Relaxed surfaces of La8Zr7SrN16 (P1)

Miller indices refer to the conventional cell with roughly a = 7.9 Å, b = 7.9 Å, c = 9.1 Å, alpha = 114.3°, beta = 104.4°, gamma = 70.6°. A slab's termination, or an adsorbate's site, needn't be the most stable one. Unless it was free, the lattice is the bulk crystal's, which may come from another functional.

A (103) slab (40 La, 80 N, 5 Sr and 35 Zr atoms), relaxed in r2SCAN with the first 32 atoms held:
160
Lattice="7.8896 0 0 -3.7703 24.7649 0 0 0 25.9271" pbc="T T F"
N 4.791 1.306 12.782
N 6.476 4.695 12.756
N -0.079 7.703 12.82
N 2.926 13.916 12.848
N 4.395 16.961 12.817
N -1.953 20.089 12.829
N -0.472 23.158 12.807
La 5.463 14.553 12.947
Zr 3.745 19.186 12.938
N 3.16 21.373 12.92
Zr -2.594 22.308 12.946
La 2.058 23.834 12.946
Zr 2.631 0.609 12.975
La 7.334 2.159 12.974
La 4.149 3.737 12.974
La 0.953 5.294 12.962
Zr 5.659 6.86 12.971
La 2.462 8.39 12.992
Zr -0.783 9.933 12.994
N 1.331 10.838 13.022
Sr 3.954 11.486 12.972
Zr 0.774 13.048 12.997
Zr 2.261 16.127 12.965
La -0.947 17.677 12.983
La 0.563 20.741 12.953
N 4.988 9.054 13.12
N -1.397 12.156 13.104
N 0.115 15.273 13.107
N 1.587 18.337 13.111
N -3.293 24.533 13.124
N 1.817 2.773 13.159
N 3.504 6.168 13.171
Sr 2.485 0.728 7.896
La -1.114 17.781 7.886
La 3.49 19.374 7.947
La 4.034 3.765 7.952
La 5.504 6.889 7.98
La -0.885 9.96 7.96
N 1.656 10.606 7.99
La 0.598 13.059 7.952
La 2.231 16.098 8.013
N 1.209 18.849 7.995
La -2.719 22.423 7.998
N 7.733 0.088 8.12
N 1.368 3.185 8.107
N 2.889 6.205 8.061
N 4.46 9.291 8.102
N 5.869 12.39 8.051
N -0.512 15.269 8.085
N 2.539 21.801 8.06
N 5.022 1.426 8.218
N 6.494 4.506 8.203
N 0.08 7.563 8.191
Zr 2.246 8.387 8.235
Zr 3.816 11.536 8.241
N 3.099 13.791 8.219
N 4.471 16.772 8.233
N -1.751 20.213 8.239
N -0.271 23.09 8.236
Zr 7.164 2.254 8.298
Zr 0.761 5.331 8.277
Zr 5.269 14.566 8.313
Zr 0.406 20.944 8.316
Zr 1.88 23.983 8.285
N 4.263 3.648 10.342
N 0.649 5.39 10.338
N 2.147 8.336 10.282
N 3.819 11.665 10.282
N 1.775 24.001 10.346
N 7.052 2.327 10.357
N 5.182 14.696 10.371
N -1.304 17.86 10.38
N 0.29 20.931 10.376
Zr 4.835 1.432 10.511
Zr 6.384 4.572 10.503
N 5.731 6.77 10.529
Zr -0.058 7.642 10.529
La 1.471 10.758 10.533
N 2.352 16.055 10.536
Zr 4.502 17.004 10.503
Sr 1.317 18.477 10.532
N 3.859 19.172 10.534
Zr -1.892 20.025 10.5
La 2.879 21.571 10.538
N -2.521 22.299 10.549
Zr -0.418 23.175 10.547
N 2.735 0.579 10.602
La 1.732 2.955 10.557
La 3.232 6.052 10.556
La 4.7 9.138 10.566
N -0.82 9.749 10.56
La -1.629 12.264 10.563
N 0.868 13.186 10.6
Zr 2.963 13.889 10.563
La -0.171 15.445 10.551
La -3.527 24.678 10.571
La 0.17 7.56 15.346
N -2.565 22.482 15.284
N 2.558 0.699 15.423
La 5.059 1.406 15.384
Zr 1.897 2.894 15.426
Sr 6.559 4.493 15.354
Zr 3.446 6.027 15.42
N 5.559 6.892 15.39
Zr 4.945 9.083 15.379
N -0.856 9.937 15.35
La 1.635 10.656 15.391
Zr -1.465 12.205 15.43
N 0.67 13.063 15.392
La 3.198 13.752 15.402
Zr 0.01 15.234 15.431
N 2.163 16.156 15.374
La 4.69 16.793 15.389
Zr 1.552 18.346 15.395
N 3.656 19.058 15.376
La -1.73 19.974 15.383
La 3.055 21.488 15.422
La -0.2 23.072 15.388
Zr -3.313 24.576 15.411
N -0.252 2.076 15.586
N 4.006 3.805 15.596
N 1.245 5.146 15.575
N 2.742 8.229 15.575
N 4.224 11.299 15.576
N -2.094 14.36 15.559
N -0.665 17.539 15.571
N 0.713 20.561 15.648
N 2.375 23.909 15.67
Zr 7.533 2.151 17.64
Zr 1.101 5.195 17.63
Zr 2.638 8.248 17.639
Zr 4.12 11.267 17.633
Zr -0.762 17.665 17.634
N 1.774 2.958 17.725
N 3.307 6.071 17.722
N 4.788 9.094 17.701
N -1.618 12.017 17.707
N 0.031 15.457 17.706
N 1.424 18.43 17.728
Zr 0.722 20.707 17.703
Zr 2.259 23.864 17.713
N -3.449 24.722 17.741
N 0.504 7.357 17.819
N 0.137 22.967 17.84
N 5.389 1.247 17.855
N 6.904 4.343 17.878
La 5.81 6.736 17.917
La -0.622 9.804 17.925
N 1.999 10.426 17.894
N 3.321 13.376 17.871
La 2.273 16.104 17.911
N 5.031 16.965 17.864
N -1.36 19.805 17.864
N 2.828 21.518 17.933
La 2.756 0.581 17.954
La 4.266 3.698 17.973
La 1.011 12.829 17.978
La 3.897 19.154 18.029
La 5.637 14.452 18.056
Sr -2.473 22.27 18.119

A (03-1) slab (40 La, 80 N, 5 Sr and 35 Zr atoms), relaxed in r2SCAN with the first 32 atoms held:
160
Lattice="7.8864 0 0 -3.7605 24.7588 0 0 0 25.962" pbc="T T F"
N 7.053 2.338 12.828
N 5.157 14.487 12.766
N -1.06 17.891 12.759
N 0.291 20.898 12.807
N 1.778 23.983 12.844
N 2.775 0.553 12.927
N 0.645 5.381 12.854
N 3.661 11.595 12.856
Zr -0.386 23.083 12.942
Zr 4.913 1.452 12.955
La 1.707 3.017 12.968
Zr 6.38 4.544 12.983
Sr 3.189 6.084 12.983
Zr -0.016 7.629 13
N 2.114 8.556 13.033
La 4.724 9.189 12.964
Zr 1.511 10.758 13.01
La -1.697 12.263 12.97
Zr 2.998 13.795 13
La -0.184 15.351 12.991
La 4.51 16.918 12.982
La 1.327 18.498 12.962
Zr -1.867 20.054 12.955
La 2.83 21.592 12.981
La -3.578 24.663 12.984
N 4.236 3.68 13.102
N 5.742 6.766 13.116
N -0.644 9.856 13.11
N 0.834 12.961 13.14
N -2.533 22.254 13.122
N 2.195 15.94 13.203
N 3.875 19.36 13.155
Sr 2.841 13.907 7.884
La 4.125 24.727 7.881
N 2.323 1.067 8.029
La 4.634 1.619 7.954
La 6.267 4.655 7.991
La -0.115 7.718 7.987
N 2.384 8.43 7.998
La 1.416 10.813 7.964
La 4.379 16.949 7.967
La -2.059 20.078 7.989
N -3.185 22.235 8.013
La -0.402 23.088 8.034
N 3.665 4.01 8.055
N 5.193 7.069 8.113
N -1.228 10.186 8.058
N 0.216 13.251 8.11
N 1.738 16.374 8.127
N 3.223 19.362 8.137
N 7.263 2.428 8.24
N 0.85 5.341 8.215
Zr 3.023 6.149 8.248
Zr 4.586 9.32 8.246
N 3.858 11.504 8.224
N 5.387 14.614 8.221
N -1.028 17.671 8.22
N 0.442 20.765 8.234
N 1.842 23.743 8.249
Zr 1.51 3.166 8.312
Zr -1.856 12.406 8.275
Zr -0.363 15.467 8.305
Zr 1.125 18.523 8.308
Zr 2.632 21.553 8.337
N 2.925 6.064 10.286
N 4.572 9.416 10.296
N 5.923 12.447 10.332
N 7.734 0.078 10.391
N 1.398 3.135 10.379
N -0.481 15.532 10.358
N 4.614 16.85 10.353
N 1.019 18.602 10.364
N 2.515 21.668 10.391
La 2.44 0.683 10.508
N 4.986 1.39 10.536
Zr 7.114 2.249 10.505
N 1.631 10.9 10.53
Zr 3.728 11.62 10.511
Zr 5.194 14.63 10.504
Zr -1.137 17.764 10.525
N -1.787 19.971 10.542
Sr -2.823 22.392 10.541
N -0.287 23.041 10.538
Zr 1.883 23.992 10.516
La 3.991 3.784 10.581
N 6.469 4.521 10.583
Zr 0.672 5.368 10.578
La 5.459 6.894 10.582
N -0.047 7.477 10.61
La 2.236 8.479 10.552
La -0.872 10.015 10.558
La 0.615 13.136 10.575
N 3.112 13.784 10.607
La 2.096 16.157 10.581
La 3.606 19.26 10.593
Zr 0.315 20.852 10.564
N -0.498 22.951 15.275
La 2.662 0.591 15.427
N 4.948 1.604 15.387
La 7.335 2.197 15.372
Zr 4.217 3.716 15.382
N 6.308 4.582 15.368
La 0.908 5.306 15.373
N -0.091 7.695 15.421
La 2.453 8.414 15.442
Zr -0.744 9.863 15.432
N 1.426 10.815 15.394
La 3.953 11.455 15.411
Zr 0.807 12.996 15.388
N 2.909 13.859 15.411
Sr 5.413 14.593 15.361
Zr 2.274 16.078 15.431
La -0.956 17.686 15.359
Zr 3.801 19.209 15.432
N -1.973 20.065 15.421
La 0.531 20.738 15.369
Zr -2.581 22.247 15.429
La 2.008 23.832 15.403
Zr 5.672 6.839 15.452
N 1.993 3.025 15.646
N 3.493 5.96 15.593
N 5.041 9.02 15.563
N -1.394 12.178 15.56
N 0.117 15.252 15.578
N 4.404 17.012 15.601
N 1.619 18.311 15.593
N 3.086 21.409 15.611
N -3.433 24.412 15.671
Zr 3.382 5.928 17.649
Zr -1.494 12.336 17.617
Zr -0.003 15.314 17.63
Zr 1.486 18.377 17.65
Zr 1.887 2.926 17.701
N 4.056 3.757 17.74
N 5.527 6.671 17.712
N -0.701 10.104 17.712
N 0.676 13.105 17.714
N 2.148 16.169 17.733
N 3.674 19.275 17.736
Zr 2.994 21.438 17.666
N -2.759 22.269 17.735
Zr -3.461 24.523 17.717
N -0.3 2.003 17.841
N -0.622 17.524 17.817
La 6.525 4.452 17.949
N 1.23 5.102 17.891
N 2.579 8.02 17.927
La 1.529 10.774 17.917
N 4.311 11.617 17.858
N -2.093 14.482 17.877
La -1.727 19.971 17.942
N 0.879 20.545 17.853
N 2.404 23.705 17.885
N 2.554 0.783 17.954
La 5.007 1.393 18.007
La 0.267 7.489 18.005
La 3.186 13.799 17.964
La 4.658 16.877 17.974
La 4.897 9.117 18.072
Sr -0.228 23.029 18.125

A (31-2) slab (40 La, 80 N, 5 Sr and 35 Zr atoms), relaxed in r2SCAN with the first 32 atoms held:
160
Lattice="13.7528 0 0 3.4476 14.2013 0 0 0 25.9662" pbc="T T F"
N 4.97 1.682 12.801
N 8.78 1.684 12.758
N 1.71 1.79 12.85
N 12.047 1.798 12.849
N 5.163 8.844 12.809
N 8.587 8.855 12.829
N 15.465 8.87 12.83
N 5.148 11.906 12.928
Zr 3.4 3.328 12.988
La 6.877 3.329 12.975
Zr 10.358 3.344 12.956
Zr 13.747 3.335 12.968
La 3.423 6.898 12.996
La 6.875 6.903 12.995
La 10.331 6.891 13.002
La 13.762 6.861 12.968
N 12.06 8.951 13.021
Zr 3.429 10.42 12.953
Zr 6.885 10.401 12.955
Zr 13.778 10.447 13.001
Zr 10.314 10.474 12.998
La 3.441 14.014 12.996
La 6.875 13.987 12.966
Sr 10.321 13.981 12.966
La 13.776 13.983 12.96
N 1.704 4.889 13.102
N 12.044 4.896 13.125
N 8.596 12.004 13.12
N 12.053 12.014 13.123
N 15.494 11.998 13.121
N 5.002 5.009 13.208
N 8.765 5.003 13.156
La 0.003 0.007 7.862
Sr 3.448 10.5 7.913
La 3.451 3.496 8.011
La 6.869 3.457 7.978
La 10.311 3.502 7.997
La 13.74 3.64 8.008
N 12.046 5.461 8.044
N 12.018 8.598 8.02
La 6.879 10.587 7.967
La 10.304 10.573 7.997
La 13.773 10.589 7.952
N 5.436 12.588 8.028
N 1.72 5.551 8.06
N 5.16 5.584 8.123
N 8.583 5.556 8.092
N 15.222 12.583 8.07
N 8.662 12.653 8.121
N 11.991 12.663 8.128
N 5.174 1.541 8.216
N 8.573 1.544 8.228
N 1.89 1.648 8.229
N 11.879 1.659 8.245
N 5.192 8.635 8.236
N 15.472 8.637 8.224
N 8.579 8.655 8.222
Zr 3.473 7.088 8.314
Zr 6.855 7.085 8.316
Zr 10.26 7.053 8.259
Zr 13.81 7.073 8.258
Zr 6.968 14.19 8.291
Zr 10.317 14.162 8.318
Zr 13.672 14.178 8.304
N 10.162 7.115 10.304
N 13.911 7.118 10.304
N 3.427 0.118 10.355
N 6.875 0.078 10.368
N 10.297 0.099 10.359
N 13.767 0.19 10.368
N 6.867 3.177 10.369
N 3.464 7.217 10.371
N 6.857 7.212 10.379
Zr 1.69 1.679 10.494
Zr 5.118 1.711 10.533
Zr 8.623 1.693 10.529
Zr 12.085 1.708 10.497
N 13.758 3.24 10.537
Zr 5.155 8.816 10.545
Zr 8.562 8.82 10.546
La 12.04 8.787 10.545
Zr 15.513 8.839 10.53
N 13.943 10.429 10.54
La 5.13 12.3 10.503
La 15.534 12.335 10.543
N 3.458 3.229 10.569
N 10.295 3.236 10.553
La 1.749 5.166 10.57
La 5.153 5.181 10.592
La 8.574 5.175 10.573
Sr 12.026 5.182 10.566
N 3.455 10.32 10.608
N 6.858 10.326 10.557
N 10.145 10.422 10.58
La 8.56 12.293 10.604
La 12.039 12.266 10.593
La 1.701 1.505 15.411
La 5.169 1.503 15.392
La 8.609 1.497 15.367
La 12.026 1.517 15.392
N 3.437 3.426 15.409
N 10.302 3.437 15.396
N 13.752 3.446 15.356
Zr 5.136 4.976 15.425
Zr 8.63 4.966 15.42
La 15.428 8.545 15.414
Sr 5.164 8.606 15.365
La 8.636 8.585 15.351
N 3.253 10.451 15.395
N 7.076 10.466 15.406
N 10.334 10.56 15.381
N 13.75 10.56 15.389
Zr 15.458 12.049 15.401
La 5.163 12.066 15.413
Zr 8.639 12.055 15.41
Zr 12.031 12.061 15.378
Zr 1.666 4.963 15.453
Zr 12.079 4.98 15.464
La 12.064 8.571 15.457
N 6.892 3.48 15.589
N 13.74 6.479 15.579
N 3.45 6.572 15.586
N 6.885 6.577 15.574
N 10.331 6.554 15.597
N 10.348 13.673 15.593
N 13.733 13.674 15.573
N 7.035 13.756 15.647
N 17.054 13.748 15.673
Zr 3.534 6.704 17.637
Zr 6.871 6.724 17.628
Zr 10.343 13.78 17.647
Zr 13.733 13.81 17.635
N 1.915 5.043 17.714
N 11.843 5.032 17.727
N 5.179 5.133 17.725
N 8.583 5.123 17.744
Zr 10.236 6.681 17.661
N 8.635 12.209 17.72
N 12.043 12.23 17.744
N 15.442 12.208 17.745
Zr 3.382 13.783 17.711
Zr 6.937 13.814 17.701
N 1.771 1.121 17.846
N 8.586 1.109 17.814
N 8.533 8.226 17.831
N 5.189 1.1 17.862
N 11.992 1.075 17.889
N 5.222 8.238 17.884
N 11.779 8.277 17.945
N 15.729 8.3 17.881
La 13.745 10.424 17.905
N 5.187 12.227 17.94
La 3.432 3.199 17.96
La 6.884 3.22 17.985
La 10.315 3.192 17.954
La 3.443 10.244 18.023
La 6.906 10.279 17.986
La 10.328 10.265 17.982
Sr 13.752 3.074 18.056
La 13.755 6.665 18.086

A (001) slab (16 La, 32 N, 2 Sr and 14 Zr atoms), relaxed in r2SCAN with the first 29 atoms held:
64
Lattice="7.8896 0 0 -2.6381 7.4321 0 0 0 31.6" pbc="T T F"
N 7.069 0.61 12.12
La 1.695 1.183 12.453
N 4.292 1.79 12.632
Zr 6.428 2.664 12.967
N 0.66 3.511 13.118
La 3.191 4.102 13.474
N 5.729 4.703 13.874
Zr -0.007 5.546 14.012
N 2.153 6.267 14.062
La 4.696 7.008 14.526
N 1.817 0.094 14.905
La 4.149 1.065 15.05
N 6.476 2.041 15.163
La 0.953 2.537 15.556
N 3.504 3.293 16.044
Zr 5.659 4.011 16.084
N -0.079 4.857 16.222
La 2.462 5.448 16.612
N 4.988 6.031 16.954
Zr -0.783 6.903 17.127
N 3.969 0.315 17.454
Sr 6.593 0.942 17.622
N 1.241 1.53 17.969
Zr 3.412 2.408 18.164
N 5.564 3.276 18.311
La 0.211 3.843 18.616
N 2.753 4.47 19.007
Zr 4.899 5.322 19.156
N -0.857 6.158 19.293
N -0.498 2.388 7.946
La 6.074 4.244 8.143
Zr 1.433 3.191 8.217
N 3.537 3.916 8.241
N 0.795 4.99 8.839
Zr 3.036 5.819 9.16
N 5.088 6.595 9.206
Sr -0.133 7.25 9.213
Zr 7.161 1.264 9.733
N 5.042 0.413 9.797
N 1.458 2.199 10.042
La 4.042 2.673 10.331
N 6.469 3.447 10.706
Zr 0.67 4.307 11.044
N 2.929 5.11 11.107
La 5.48 5.716 11.471
N 0.072 6.295 11.753
Zr 2.285 7.195 11.974
La 1.653 6.785 19.647
N 4.218 7.351 20.014
Zr 1.207 0.83 20.149
N 3.316 1.648 20.318
La 5.838 2.33 20.712
N 0.556 2.889 21.045
Zr 2.65 3.725 21.189
N 4.8 4.589 21.496
La -0.589 5.237 21.744
N 2.032 5.838 21.922
Zr 4.126 6.714 21.986
N 1.007 0.028 22.226
N 5.942 1.152 22.906
La 3.705 0.406 23.018
N 2.897 2.739 23.194
La 0.479 2.007 23.336
La 4.734 3.642 23.838
